Relaxed surfaces of As2Te3 (R-3m)

Miller indices refer to the conventional cell with roughly a = 4.0 Å, c = 28.4 Å. A slab's termination, or an adsorbate's site, needn't be the most stable one. Unless it was free, the lattice is the bulk crystal's, which may come from another functional.

A (0001) slab (4 As and 6 Te atoms), relaxed in r2SCAN+rVV10:
10
Lattice="3.9756 0 0 -1.9878 3.443 0 0 0 30.4871" pbc="T T F"
Te 0 0 6.678
As 1.988 1.148 8.287
Te 0 2.295 10.161
As 0 0 12.022
Te 1.988 1.148 13.648
Te 0 2.295 16.839
As 0 0 18.465
Te 1.988 1.148 20.327
As 0 2.295 22.2
Te 0 0 23.809

A (0001) slab (6 As and 9 Te atoms), relaxed in r2SCAN+rVV10 with the first 5 atoms held:
15
Lattice="3.9756 0 0 -1.9878 3.443 0 0 0 39.9551" pbc="T T F"
Te 0 2.295 16.598
As 0 0 18.168
Te 1.988 1.148 19.978
As 0 2.295 21.787
Te 0 0 23.357
Te 0 0 6.412
As 1.988 1.148 8.023
Te 0 2.295 9.896
As 0 0 11.757
Te 1.988 1.148 13.383
Te 1.988 1.148 26.572
As 0 2.295 28.198
Te 0 0 30.059
As 1.988 1.148 31.932
Te 0 2.295 33.543
